Relaxed point defects in IrO3 (R-3c)

Each is one defect in a periodic cell, named by the atoms that it adds and removes. Nearby atoms may have rearranged, and its site needn't be the most stable one. Unless it was free, the lattice is the bulk crystal's, which may come from another functional.

One interstitial He atom (HeIr16O48), relaxed in r2SCAN with the lattice free:
65
Lattice="4.8304 8.3665 0 4.8304 -8.3664 0 0 5.5776 -8.5281" pbc="T T T"
Ir 4.833 5.583 -8.507
O 5.584 -1.37 -7.466
O 3.266 0.042 -7.466
O 5.648 1.343 -7.466
O 7.861 2.832 -7.51
O 0.936 4.335 -7.51
O 5.701 9.58 -7.51
O 3.156 2.777 -7.445
O 5.65 4.253 -7.436
O 3.272 5.539 -7.436
O 8.101 5.534 -7.445
O 5.576 6.955 -7.436
O 3.241 8.437 -7.445
He 4.833 11.16 -6.71
Ir 4.833 0.005 -6.388
Ir 2.433 4.186 -6.371
Ir 7.242 4.203 -6.371
Ir 4.823 8.359 -6.371
O 3.998 -1.337 -5.323
O 6.412 -0.047 -5.323
O 4.088 1.399 -5.323
O 6.413 2.845 -5.317
O 1.593 2.869 -5.285
O 4.003 4.144 -5.316
O 8.802 4.134 -5.285
O 1.672 5.583 -5.317
O 6.494 5.583 -5.316
O 4.002 7.021 -5.316
O 6.413 8.319 -5.317
O 4.102 9.745 -5.285
Ir 2.419 -1.383 -4.253
Ir 7.242 -1.391 -4.253
Ir 4.837 2.789 -4.253
Ir 4.833 -5.573 -4.204
O 5.579 -4.167 -3.181
O 3.249 -2.725 -3.188
O 5.658 -1.434 -3.197
O 3.174 0.009 -3.197
O 7.989 -0.002 -3.188
O 0.847 1.444 -3.181
O 5.666 1.439 -3.197
O 3.261 2.742 -3.188
O 8.072 2.737 -3.181
O 5.573 4.185 -3.184
O 3.252 5.64 -3.184
O 5.673 6.923 -3.184
Ir 4.828 -2.771 -2.126
Ir 2.431 1.397 -2.126
Ir 7.239 1.389 -2.126
Ir 4.833 5.583 -2.124
O 3.998 -4.128 -1.064
O 6.401 -2.835 -1.076
O 4.087 -1.384 -1.052
O 1.589 0.067 -1.076
O 6.408 0.053 -1.052
O 4.003 1.345 -1.052
O 8.83 1.348 -1.064
O 1.671 2.795 -1.064
O 6.509 2.783 -1.076
O 3.991 4.241 -1.058
O 6.416 5.524 -1.058
O 4.092 6.983 -1.058
Ir 4.836 -8.342 -0.008
Ir 2.433 -4.191 -0.008
Ir 7.229 -4.185 -0.008

One interstitial H atom (HIr16O48), relaxed in r2SCAN with the lattice free:
65
Lattice="9.5971 -0.0001 0.0003 4.7986 -8.3382 -0.0055 0.0001 5.5528 -8.5274" pbc="T T T"
O 12.821 -2.854 -7.489
O 8.048 -2.84 -7.497
O 5.556 -1.408 -7.47
O 10.361 -1.388 -7.513
O 3.243 0.04 -7.483
O 8.041 0.018 -7.492
O 5.643 1.332 -7.482
O 10.444 1.341 -7.496
O 7.999 2.747 -7.505
O 3.172 2.773 -7.485
O 0.846 4.206 -7.478
O 5.643 4.189 -7.518
Ir 7.232 4.096 -6.473
Ir 4.815 -0.009 -6.415
Ir 9.62 0.003 -6.435
Ir 2.424 4.16 -6.418
O 8.821 -4.199 -5.358
O 13.581 -4.229 -5.373
O 6.481 -2.787 -5.357
H 10.234 -2.786 -5.356
O 11.219 -2.787 -5.356
O 8.821 -1.375 -5.356
O 6.401 -0.054 -5.357
O 8.865 1.382 -5.367
O 1.603 2.818 -5.351
O 6.387 2.816 -5.361
O 3.984 -1.345 -5.34
O 11.185 -0.052 -5.347
O 4.067 1.382 -5.342
Ir 7.223 -1.395 -4.29
Ir 0.016 2.773 -4.293
Ir 4.822 2.762 -4.273
Ir 2.433 -1.332 -4.235
O 8.042 -5.591 -3.222
O 12.841 -5.614 -3.231
O 5.557 -4.166 -3.244
O 10.361 -4.186 -3.201
O 3.224 -2.721 -3.225
O 8.048 -2.734 -3.217
O 5.645 -1.441 -3.23
O 10.442 -1.424 -3.19
O 3.2 0.017 -3.203
O 7.97 -0.009 -3.223
O 0.845 1.432 -3.226
O 5.646 1.424 -3.212
Ir 4.821 -2.782 -2.164
Ir 7.225 1.384 -2.151
Ir 9.616 -2.788 -2.141
Ir 2.415 1.398 -2.147
O 8.794 -6.986 -1.092
O 13.594 -7 -1.087
O 6.443 -5.564 -1.093
O 11.274 -5.564 -1.093
O 3.997 -4.127 -1.099
O 8.794 -4.141 -1.094
O 6.397 -2.835 -1.098
O 11.195 -2.821 -1.083
O 4.065 -1.387 -1.11
O 8.864 -1.402 -1.07
O 1.598 0.046 -1.083
O 6.397 0.032 -1.097
Ir 2.426 -4.172 -0.03
Ir 7.213 -4.186 -0.034
Ir 0.023 -0.006 -0.017
Ir 4.817 -0.001 -0.04

One interstitial Cl atom (ClIr16O48), relaxed in r2SCAN with the lattice free:
65
Lattice="-4.864 -8.4377 0.018 -9.7393 0.0065 0.018 -4.851 -2.8008 -8.5647" pbc="T T T"
O -8.802 -4.159 -7.594
O -6.422 -2.914 -7.552
O -13.886 -9.821 -7.492
O -8.992 -9.842 -7.486
O -16.161 -8.363 -7.52
O -11.289 -8.349 -7.497
O -13.743 -7.074 -7.499
O -8.856 -7.098 -7.502
O -6.485 -5.671 -7.528
O -11.448 -5.603 -7.475
O -13.788 -4.171 -7.548
O -11.296 -2.927 -7.521
Ir -7.196 -4.283 -6.523
Ir -12.267 -4.223 -6.482
Ir -14.576 -8.381 -6.448
Ir -9.713 -8.425 -6.431
O -7.852 -2.669 -5.5
O -15.341 -6.981 -5.361
O -13.064 -5.558 -5.373
O -8.194 -5.458 -5.355
O -5.692 -4.288 -5.366
Cl -9.564 -3.084 -5.355
O -12.898 -2.785 -5.375
O -10.537 -9.728 -5.32
O -15.554 -9.571 -5.337
O -13.02 -8.486 -5.317
O -8.165 -8.468 -5.332
O -10.458 -7.04 -5.345
O -10.78 -4.36 -5.211
Ir -4.865 -5.626 -4.28
Ir -12.09 -9.751 -4.211
Ir -7.335 -9.83 -4.245
Ir -9.71 -5.735 -4.188
O -6.558 -8.448 -3.173
O -13.737 -6.952 -3.207
O -8.864 -7.044 -3.183
O -11.283 -5.72 -3.158
O -6.442 -5.704 -3.209
O -4.142 -4.222 -3.214
O -11.308 -2.703 -3.201
O -6.441 -2.713 -3.236
O -8.835 -1.506 -3.19
O -4.019 -1.46 -3.212
O -11.375 -8.407 -3.145
O -9.015 -4.281 -3.117
Ir -12.174 -7.026 -2.095
Ir -7.272 -7.033 -2.118
Ir -9.724 -2.816 -2.104
Ir -4.86 -2.817 -2.14
O -13.013 -8.371 -1.055
O -5.695 -7.067 -1.06
O -12.938 -5.619 -1.068
O -8.03 -5.622 -1.075
O -10.604 -4.143 -1.079
O -5.722 -4.138 -1.073
O -3.282 -2.881 -1.072
O -10.474 -1.387 -1.098
O -5.609 -1.396 -1.105
O -8.141 -8.35 -1.049
O -10.592 -7.085 -1.03
O -8.152 -2.865 -1.041
Ir -14.598 -8.426 -0.015
Ir -9.73 -8.449 -0.024
Ir -12.179 -4.237 -0.01
Ir -7.296 -4.224 -0.006

One interstitial N atom (Ir16NO48, net moment 1.8 μB), relaxed in r2SCAN with the lattice free:
65
Lattice="4.8593 8.4165 0 4.8593 -8.4165 0 0 5.611 -8.6176" pbc="T T T"
Ir 2.433 1.401 -8.581
Ir 7.292 4.207 -8.602
O 5.738 1.293 -7.569
O 7.957 2.751 -7.625
O 0.874 4.318 -7.569
O 5.699 4.359 -7.625
O 8.22 5.51 -7.625
O 5.546 7.009 -7.569
O 5.652 -1.376 -7.492
O 3.301 0.067 -7.522
O 3.154 2.82 -7.522
O 3.229 5.577 -7.492
O 3.277 8.419 -7.492
O 5.703 9.733 -7.522
Ir 4.875 0.005 -6.433
Ir 2.421 4.214 -6.433
Ir 4.862 8.401 -6.433
O 4.031 -1.338 -5.352
O 6.463 -0.053 -5.364
O 4.2 1.444 -5.399
O 1.513 2.91 -5.399
O 4.006 4.155 -5.352
O 1.677 5.618 -5.364
O 4.018 7.054 -5.364
O 6.445 8.266 -5.399
O 4.121 9.803 -5.352
O 6.684 3.106 -5.3
N 7.292 4.207 -5.277
O 8.55 4.231 -5.3
O 6.642 5.284 -5.3
Ir 2.482 -1.371 -4.254
Ir 4.809 2.83 -4.254
Ir 2.433 7.012 -4.306
Ir 4.866 11.161 -4.254
O 3.23 0.031 -3.276
O 0.848 1.396 -3.276
O 3.221 2.776 -3.276
O 5.549 -4.192 -3.221
O 3.229 -2.724 -3.183
O 5.708 -1.494 -3.238
O 8.006 0.012 -3.238
O 5.75 1.499 -3.221
O 8.18 2.775 -3.183
O 5.608 4.153 -3.183
O 3.303 5.685 -3.238
O 5.718 6.896 -3.221
Ir 4.819 -2.789 -2.163
Ir 2.433 1.401 -2.22
Ir 7.329 1.43 -2.163
Ir 4.869 5.563 -2.163
O 4.009 -4.097 -1.05
O 6.498 -2.884 -1.056
O 4.104 -1.347 -1.125
O 6.407 0.023 -1.056
O 1.664 0.056 -1.131
O 8.936 1.328 -1.125
O 3.982 1.408 -1.131
O 1.652 2.74 -1.131
O 6.602 2.785 -1.05
O 3.977 4.223 -1.125
O 6.406 5.515 -1.05
O 4.112 7.065 -1.056
Ir 0.154 0.104 -0.009
Ir 4.696 0.076 -0.009
Ir 2.448 4.024 -0.009

One interstitial C atom (CIr16O48, net moment 1.6 μB), relaxed in r2SCAN with the lattice free:
65
Lattice="4.8511 8.4024 0 4.8511 -8.4024 0 0 5.6016 -8.6129" pbc="T T T"
Ir 2.427 1.399 -8.555
Ir 7.278 4.2 -8.567
Ir 0.16 5.701 -8.611
Ir 4.685 5.687 -8.611
Ir 2.435 9.613 -8.611
O 5.712 1.281 -7.569
O 7.935 2.737 -7.605
O 0.887 4.303 -7.569
O 5.683 4.362 -7.605
O 8.216 5.5 -7.605
O 5.533 7.015 -7.569
O 5.653 -1.38 -7.472
O 3.288 0.06 -7.499
O 3.156 2.814 -7.499
O 3.22 5.582 -7.472
O 3.259 8.397 -7.472
O 5.688 9.725 -7.499
Ir 4.869 -0.004 -6.414
Ir 2.421 4.215 -6.414
Ir 4.842 8.388 -6.414
O 4.205 1.448 -5.389
O 1.496 2.914 -5.389
O 6.431 8.237 -5.389
O 4.026 -1.341 -5.333
O 6.454 -0.051 -5.347
O 6.614 3.096 -5.258
O 4 4.154 -5.333
O 8.566 4.177 -5.258
O 6.654 5.327 -5.258
O 1.669 5.612 -5.347
O 4.008 7.039 -5.347
O 4.106 9.786 -5.333
C 7.278 4.2 -5.234
Ir 2.462 -1.409 -4.26
Ir 7.278 -1.402 -4.285
Ir 4.841 2.833 -4.26
Ir 9.68 2.773 -4.26
O 3.204 0.022 -3.277
O 0.845 1.414 -3.277
O 3.231 2.761 -3.277
O 5.549 -4.181 -3.208
O 3.219 -2.728 -3.16
O 5.691 -1.485 -3.221
O 8 0.014 -3.221
O 5.735 1.485 -3.208
O 8.159 2.777 -3.16
O 5.605 4.149 -3.16
O 3.292 5.668 -3.221
O 5.698 6.893 -3.208
Ir 2.427 1.399 -2.241
Ir 4.807 -2.786 -2.148
Ir 7.315 1.43 -2.148
Ir 4.861 5.552 -2.148
O 4.092 -1.341 -1.105
O 1.657 0.06 -1.138
O 8.924 1.326 -1.105
O 3.972 1.402 -1.138
O 1.652 2.736 -1.138
O 3.967 4.211 -1.105
O 4 -4.094 -1.035
O 6.481 -2.874 -1.038
O 6.401 0.024 -1.038
O 6.586 2.783 -1.035
O 6.397 5.508 -1.035
O 4.101 7.047 -1.038

One interstitial F atom (FIr16O48, net moment 0.5 μB), relaxed in r2SCAN with the lattice free:
65
Lattice="9.7255 0.0094 -0.0092 4.8546 -8.4112 -0.0268 0.0139 5.587 -8.5382" pbc="T T T"
Ir 9.777 -2.817 -8.561
O 10.622 1.415 -7.553
O 8.178 -2.903 -7.502
O 13.042 -2.925 -7.518
O 5.609 -1.43 -7.494
O 10.498 -1.377 -7.532
O 3.315 0.056 -7.491
O 8.233 0.053 -7.506
O 5.778 1.308 -7.495
O 3.209 2.796 -7.521
O 8.141 2.755 -7.546
O 0.896 4.238 -7.482
O 5.795 4.275 -7.467
Ir 9.833 0.101 -6.513
Ir 7.428 4.08 -6.499
Ir 4.905 -0.014 -6.437
Ir 2.449 4.173 -6.428
O 8.854 -4.451 -5.418
O 13.817 -4.32 -5.419
O 8.871 -1.309 -5.364
O 6.476 -0.08 -5.353
O 11.347 -0.123 -5.373
O 9.059 1.398 -5.361
O 6.505 2.871 -5.355
F 11.669 -2.879 -5.304
O 6.616 -2.829 -5.34
O 9.554 -2.39 -5.311
O 4.077 -1.332 -5.321
O 4.182 1.354 -5.338
O 1.619 2.831 -5.338
Ir 4.91 -5.628 -4.279
Ir 4.925 2.776 -4.266
Ir 7.202 -1.4 -4.205
Ir 2.55 -1.306 -4.193
O 8.192 -5.664 -3.219
O 13.044 -5.694 -3.247
O 5.606 -4.195 -3.229
O 10.475 -4.205 -3.25
O 3.292 -2.695 -3.173
O 8.15 -2.703 -3.175
O 10.648 -1.461 -3.206
O 5.669 -1.425 -3.164
O 3.271 0.039 -3.177
O 8.024 -0.02 -3.213
O 0.902 1.455 -3.186
O 5.741 1.461 -3.2
Ir 12.185 -7.005 -2.153
Ir 9.762 -2.801 -2.158
Ir 7.335 -6.985 -2.137
Ir 4.89 -2.813 -2.111
O 8.912 -7.071 -1.071
O 13.777 -7.073 -1.116
O 6.562 -5.609 -1.088
O 11.458 -5.596 -1.101
O 4.074 -4.179 -1.084
O 8.92 -4.158 -1.118
O 6.493 -2.863 -1.092
O 11.36 -2.87 -1.14
O 9.038 -1.401 -1.079
O 1.641 0.067 -1.064
O 6.488 0.063 -1.069
O 4.166 -1.414 -1.032
Ir 7.333 -4.22 -0.058
Ir 2.486 -4.196 -0.05
Ir 0.046 -0.002 -0.023
